Relaxed structures from a DFT study of these cases, among others:
- the removal of one surface atom as Pt(g) on bare Pt(111)
- the reaction 1/2 Cl2(g) → Cl(surface) on initially bare Pt(111), after adsorbing 1.2 Cl per nm²
- the reaction Cl(g) → Cl(surface) on initially bare Pt(111), after adsorbing 1.2 Cl per nm²
- the reaction HCl(g) → Cl(surface) + 1/2 H2(g) on initially bare Pt(111), after adsorbing 1.2 Cl per nm²
- the removal of one surface atom as Pt(g) on initially bare Pt(111), after adsorbing 1.2 Cl per nm²
- the removal of one surface atom as PtCl2(g) on initially bare Pt(111), after adsorbing 3.7 Cl per nm²
- the reaction 1/2 Cl2(g) → Cl(surface) on initially bare Pt(111), after adsorbing 3.7 Cl per nm²
- the reaction Cl(g) → Cl(surface) on initially bare Pt(111), after adsorbing 3.7 Cl per nm²

They can include metastable forms and reference structures, such as a clean host or a free molecule. Learned potentials proposed many of the starting structures, and made any amorphous part.

A coverage's candidates (ClPt60, net moment 11.3 μB), relaxed in r2SCAN+rVV10 with the first 24 atoms held:
61
Lattice="9.615 0 0 -4.8075 8.3268 0 0 0 29" pbc="T T F"
Pt 3.205 0 2
Pt 8.012 0 2
Pt 0.801 1.388 2
Pt 5.609 1.388 2
Pt -1.603 2.776 2
Pt 3.205 2.776 2
Pt 0.801 4.163 2
Pt 5.609 4.163 2
Pt -1.603 5.551 2
Pt 3.205 5.551 2
Pt -4.006 6.939 2
Pt 0.801 6.939 2
Pt 1.603 0 4.266
Pt 6.41 0 4.266
Pt -0.801 1.388 4.266
Pt 4.006 1.388 4.266
Pt 1.603 2.776 4.266
Pt 6.41 2.776 4.266
Pt -0.801 4.163 4.266
Pt 4.006 4.163 4.266
Pt -3.205 5.551 4.266
Pt 1.603 5.551 4.266
Pt -0.801 6.939 4.266
Pt 4.006 6.939 4.266
Pt 2.399 1.382 6.512
Pt 7.209 1.391 6.512
Pt -0.002 2.774 6.511
Pt 4.811 2.775 6.512
Pt 2.415 4.139 6.524
Pt -2.392 4.184 6.524
Pt 0.004 5.548 6.512
Pt 4.806 5.549 6.51
Pt -2.409 6.941 6.512
Pt 2.401 6.932 6.512
Pt -0.001 8.325 6.515
Pt 4.78 8.325 6.524
Pt 0.791 1.382 8.749
Pt 8.01 2.777 8.749
Pt 0.802 4.154 8.749
Pt 5.61 4.163 8.749
Pt 3.203 5.54 8.749
Pt 5.599 6.936 8.749
Pt 5.604 1.381 8.762
Pt 3.214 2.748 8.805
Pt -1.593 5.57 8.804
Pt 0.797 6.936 8.762
Pt -1.604 8.322 8.762
Pt 3.175 8.322 8.805
Pt 6.418 2.791 11.031
Pt 1.61 5.518 11.03
Pt -3.239 8.318 11.03
Pt -0.775 1.399 11.066
Pt 3.946 1.473 11.057
Pt 1.563 2.785 11.066
Pt -0.807 4.118 11.066
Pt 4.001 4.193 11.066
Pt 6.372 5.524 11.066
Pt -0.861 6.838 11.055
Pt 4.033 6.91 11.066
Pt 1.705 8.319 11.056
Cl -0.005 8.32 12.832

A coverage's candidates (Cl3Pt60), relaxed in r2SCAN+rVV10 with the first 24 atoms held:
63
Lattice="9.615 0 0 -4.8075 8.3268 0 0 0 29" pbc="T T F"
Pt 3.205 0 2
Pt 8.012 0 2
Pt 0.801 1.388 2
Pt 5.609 1.388 2
Pt -1.603 2.776 2
Pt 3.205 2.776 2
Pt 0.801 4.163 2
Pt 5.609 4.163 2
Pt -1.603 5.551 2
Pt 3.205 5.551 2
Pt -4.006 6.939 2
Pt 0.801 6.939 2
Pt 1.603 0 4.266
Pt 6.41 0 4.266
Pt -0.801 1.388 4.266
Pt 4.006 1.388 4.266
Pt 1.603 2.776 4.266
Pt 6.41 2.776 4.266
Pt -0.801 4.163 4.266
Pt 4.006 4.163 4.266
Pt -3.205 5.551 4.266
Pt 1.603 5.551 4.266
Pt -0.801 6.939 4.266
Pt 4.006 6.939 4.266
Pt 4.814 -0.001 6.514
Pt 2.43 1.4 6.536
Pt 7.202 1.402 6.485
Pt -0.004 2.768 6.513
Pt 4.784 2.792 6.536
Pt 2.4 4.134 6.536
Pt -2.406 4.192 6.536
Pt -0.024 5.534 6.536
Pt 4.804 5.556 6.514
Pt -2.377 6.926 6.536
Pt 2.394 6.923 6.485
Pt -4.79 8.326 6.485
Pt 0.815 1.392 8.735
Pt 5.596 1.396 8.736
Pt -1.605 2.789 8.735
Pt 3.202 5.535 8.736
Pt -3.993 6.932 8.736
Pt 0.789 6.928 8.736
Pt 3.204 8.325 8.673
Pt 3.22 -0.001 8.765
Pt 0.792 4.147 8.764
Pt 5.601 4.176 8.765
Pt 3.205 2.775 8.961
Pt -1.603 5.55 8.962
Pt 8.792 1.348 10.974
Pt 6.434 2.732 10.998
Pt 1.625 5.589 10.997
Pt 3.984 6.972 10.975
Pt -3.253 8.324 10.998
Pt 1.644 8.323 10.975
Pt 3.985 1.393 11.141
Pt 1.619 2.788 11.14
Pt 4.011 4.139 11.142
Pt -0.797 4.183 11.141
Pt -3.188 5.534 11.142
Pt -0.824 6.93 11.142
Cl 4.23 -0.001 13.08
Cl 0.288 3.273 13.08
Cl 5.098 5.048 13.08

A coverage's candidates (Cl4Pt60), relaxed in r2SCAN+rVV10 with the first 24 atoms held:
64
Lattice="9.615 0 0 -4.8075 8.3268 0 0 0 29" pbc="T T F"
Pt 3.205 0 2
Pt 8.012 0 2
Pt 0.801 1.388 2
Pt 5.609 1.388 2
Pt -1.603 2.776 2
Pt 3.205 2.776 2
Pt 0.801 4.163 2
Pt 5.609 4.163 2
Pt -1.603 5.551 2
Pt 3.205 5.551 2
Pt -4.006 6.939 2
Pt 0.801 6.939 2
Pt 1.603 0 4.266
Pt 6.41 0 4.266
Pt -0.801 1.388 4.266
Pt 4.006 1.388 4.266
Pt 1.603 2.776 4.266
Pt 6.41 2.776 4.266
Pt -0.801 4.163 4.266
Pt 4.006 4.163 4.266
Pt -3.205 5.551 4.266
Pt 1.603 5.551 4.266
Pt -0.801 6.939 4.266
Pt 4.006 6.939 4.266
Pt 2.399 1.368 6.481
Pt 7.237 1.376 6.536
Pt 0.001 2.781 6.51
Pt 4.826 2.768 6.481
Pt 2.395 4.178 6.487
Pt -0.029 5.561 6.535
Pt 4.801 5.553 6.509
Pt -2.408 6.91 6.536
Pt 2.409 6.968 6.535
Pt 0.01 8.306 6.527
Pt 9.601 0.01 6.553
Pt -2.406 4.18 6.553
Pt 5.62 1.376 8.724
Pt 3.201 2.779 8.665
Pt 0.783 4.176 8.738
Pt 3.2 5.571 8.738
Pt -1.601 8.31 8.725
Pt 0.794 1.408 8.773
Pt -1.6 2.781 8.754
Pt 5.592 4.177 8.772
Pt 0.808 6.925 8.811
Pt 5.599 6.937 8.754
Pt 8.008 0.009 8.96
Pt -1.611 5.559 8.96
Pt 3.984 1.42 10.943
Pt 1.63 0.025 11
Pt 1.578 2.711 10.963
Pt 6.37 2.762 11.001
Pt 4.07 4.151 10.962
Pt 1.581 5.586 11.006
Pt -0.867 4.166 11.134
Pt 4.033 6.995 11.134
Pt 6.417 0.013 11.159
Pt 8.758 1.388 11.166
Pt -3.181 5.597 11.165
Pt -0.818 6.937 11.16
Cl 2.402 4.16 12.839
Cl -0.826 2.773 13.118
Cl 5.219 6.261 13.118
Cl 0.247 7.896 13.095

A coverage's candidates (Cl6Pt60), relaxed in r2SCAN+rVV10 with the first 24 atoms held:
66
Lattice="9.615 0 0 -4.8075 8.3268 0 0 0 29" pbc="T T F"
Pt 3.205 0 2
Pt 8.012 0 2
Pt 0.801 1.388 2
Pt 5.609 1.388 2
Pt -1.603 2.776 2
Pt 3.205 2.776 2
Pt 0.801 4.163 2
Pt 5.609 4.163 2
Pt -1.603 5.551 2
Pt 3.205 5.551 2
Pt -4.006 6.939 2
Pt 0.801 6.939 2
Pt 1.603 0 4.266
Pt 6.41 0 4.266
Pt -0.801 1.388 4.266
Pt 4.006 1.388 4.266
Pt 1.603 2.776 4.266
Pt 6.41 2.776 4.266
Pt -0.801 4.163 4.266
Pt 4.006 4.163 4.266
Pt -3.205 5.551 4.266
Pt 1.603 5.551 4.266
Pt -0.801 6.939 4.266
Pt 4.006 6.939 4.266
Pt 2.4 1.376 6.473
Pt -0.043 2.775 6.485
Pt 4.833 2.775 6.512
Pt 2.4 4.175 6.473
Pt -0.031 5.558 6.532
Pt 4.824 5.559 6.523
Pt -2.4 6.92 6.539
Pt 2.408 6.957 6.538
Pt 0.017 8.318 6.524
Pt 4.778 8.319 6.534
Pt 7.202 1.372 6.583
Pt 7.201 4.178 6.583
Pt 0.766 1.394 8.686
Pt 3.209 2.775 8.669
Pt 0.765 4.157 8.685
Pt 3.232 5.566 8.72
Pt -1.574 8.31 8.721
Pt 5.594 1.375 8.835
Pt 7.965 2.775 8.82
Pt 5.593 4.174 8.834
Pt 0.828 6.908 8.796
Pt -3.981 6.969 8.798
Pt 8.004 0.005 8.966
Pt -1.612 5.545 8.966
Pt 1.579 2.774 10.84
Pt 1.645 0.022 10.977
Pt 4.049 1.372 10.997
Pt 4.05 4.179 10.995
Pt 1.645 5.528 10.976
Pt 8.77 1.386 11.139
Pt -0.844 4.164 11.138
Pt -0.727 6.875 11.149
Pt 4.08 7.002 11.148
Pt 6.352 2.775 11.163
Pt -3.146 5.606 11.196
Pt 1.662 8.271 11.197
Cl 2.577 1.026 12.943
Cl 2.577 4.517 12.94
Cl -0.414 2.775 13.034
Cl 5.31 6.329 13.131
Cl 0.504 7.547 13.132
Cl 5.942 2.775 13.409

A coverage's candidates (Cl9Pt60), relaxed in r2SCAN+rVV10 with the first 24 atoms held:
69
Lattice="9.615 0 0 -4.8075 8.3268 0 0 0 29" pbc="T T F"
Pt 3.205 0 2
Pt 8.012 0 2
Pt 0.801 1.388 2
Pt 5.609 1.388 2
Pt -1.603 2.776 2
Pt 3.205 2.776 2
Pt 0.801 4.163 2
Pt 5.609 4.163 2
Pt -1.603 5.551 2
Pt 3.205 5.551 2
Pt -4.006 6.939 2
Pt 0.801 6.939 2
Pt 1.603 0 4.266
Pt 6.41 0 4.266
Pt -0.801 1.388 4.266
Pt 4.006 1.388 4.266
Pt 1.603 2.776 4.266
Pt 6.41 2.776 4.266
Pt -0.801 4.163 4.266
Pt 4.006 4.163 4.266
Pt -3.205 5.551 4.266
Pt 1.603 5.551 4.266
Pt -0.801 6.939 4.266
Pt 4.006 6.939 4.266
Pt 0.017 0.013 6.546
Pt 4.791 -0.001 6.513
Pt 2.395 1.37 6.532
Pt 7.224 1.402 6.524
Pt -0.016 2.766 6.537
Pt 4.815 2.766 6.509
Pt 2.394 4.163 6.508
Pt 7.198 4.163 6.531
Pt -0.019 5.548 6.52
Pt 4.82 5.567 6.516
Pt 2.405 6.95 6.513
Pt -2.42 6.955 6.557
Pt 3.212 2.742 8.713
Pt 8.05 0.039 8.754
Pt 5.635 1.33 8.754
Pt 0.813 4.205 8.79
Pt 5.555 4.163 8.774
Pt -1.662 5.551 8.767
Pt 3.15 5.57 8.756
Pt 0.809 6.876 8.768
Pt 0.818 1.422 8.856
Pt -1.607 2.819 8.851
Pt 5.58 6.961 8.865
Pt -1.6 8.304 8.867
Pt 3.986 4.197 10.91
Pt 1.599 8.26 10.934
Pt 1.592 2.765 10.995
Pt -0.82 4.146 11.022
Pt -0.813 6.923 11.01
Pt 4.047 6.95 11.015
Pt 4.017 1.313 11.058
Pt 6.411 2.717 11.055
Pt 6.358 5.506 11.111
Pt -0.778 1.423 11.154
Pt -3.188 8.326 11.216
Cl 2.568 3.97 12.737
Cl -0.298 5.556 12.821
Cl 2.536 7.153 12.791
Cl 5.211 1.963 13.01
Cl 6.047 5.2 13.347
Cl 1.799 -0.001 13.532
Cl -0.96 1.743 13.472
Pt 1.091 1.959 14.482
Cl 0.352 3.827 15.507
Cl 3.034 2.06 15.621

A coverage's candidates (Cl12Pt60), relaxed in r2SCAN+rVV10 with the first 24 atoms held:
72
Lattice="9.615 0 0 -4.8075 8.3268 0 0 0 29" pbc="T T F"
Pt 3.205 0 2
Pt 8.012 0 2
Pt 0.801 1.388 2
Pt 5.609 1.388 2
Pt -1.603 2.776 2
Pt 3.205 2.776 2
Pt 0.801 4.163 2
Pt 5.609 4.163 2
Pt -1.603 5.551 2
Pt 3.205 5.551 2
Pt -4.006 6.939 2
Pt 0.801 6.939 2
Pt 1.603 0 4.266
Pt 6.41 0 4.266
Pt -0.801 1.388 4.266
Pt 4.006 1.388 4.266
Pt 1.603 2.776 4.266
Pt 6.41 2.776 4.266
Pt -0.801 4.163 4.266
Pt 4.006 4.163 4.266
Pt -3.205 5.551 4.266
Pt 1.603 5.551 4.266
Pt -0.801 6.939 4.266
Pt 4.006 6.939 4.266
Pt 4.803 0.023 6.485
Pt 2.371 1.375 6.497
Pt 7.241 1.394 6.515
Pt -0.024 2.756 6.521
Pt 4.822 2.804 6.502
Pt -2.393 4.191 6.54
Pt 2.385 4.176 6.501
Pt -0.028 5.566 6.529
Pt 2.406 6.934 6.534
Pt 4.799 5.562 6.569
Pt -2.424 6.949 6.553
Pt 4.799 8.305 6.56
Pt 5.659 1.421 8.695
Pt 3.223 2.809 8.681
Pt 0.783 4.206 8.729
Pt 0.86 6.925 8.748
Pt 3.247 0.037 8.759
Pt 8.034 0.017 8.815
Pt 0.775 1.408 8.805
Pt -1.625 2.861 8.838
Pt 5.547 4.233 8.825
Pt 3.178 5.522 8.895
Pt -1.621 5.607 8.851
Pt -4.012 6.962 8.88
Pt 4.014 1.446 10.891
Pt 1.666 2.847 10.914
Pt 6.496 0.051 10.953
Pt 6.405 2.926 10.972
Pt -0.637 6.903 10.98
Pt 1.691 0.095 11.077
Pt -0.775 1.498 11.143
Pt -0.668 4.207 11.094
Pt -3.08 5.641 11.163
Pt 4.148 7.108 11.186
Cl 2.819 4.897 11.318
Cl 4.826 2.668 12.717
Cl 0.651 7.524 12.871
Cl 2.233 0.267 13.313
Cl 0.158 4.457 13.3
Cl 8.088 1.759 13.39
Cl -3.014 5.285 13.481
Cl 3.859 6.944 13.495
Pt 0.321 2.521 14.475
Pt -3.735 7.123 14.73
Cl 2.223 3.279 15.42
Cl 0.299 0.693 15.9
Cl -1.802 7.115 15.96
Cl 4.854 5.735 16.235
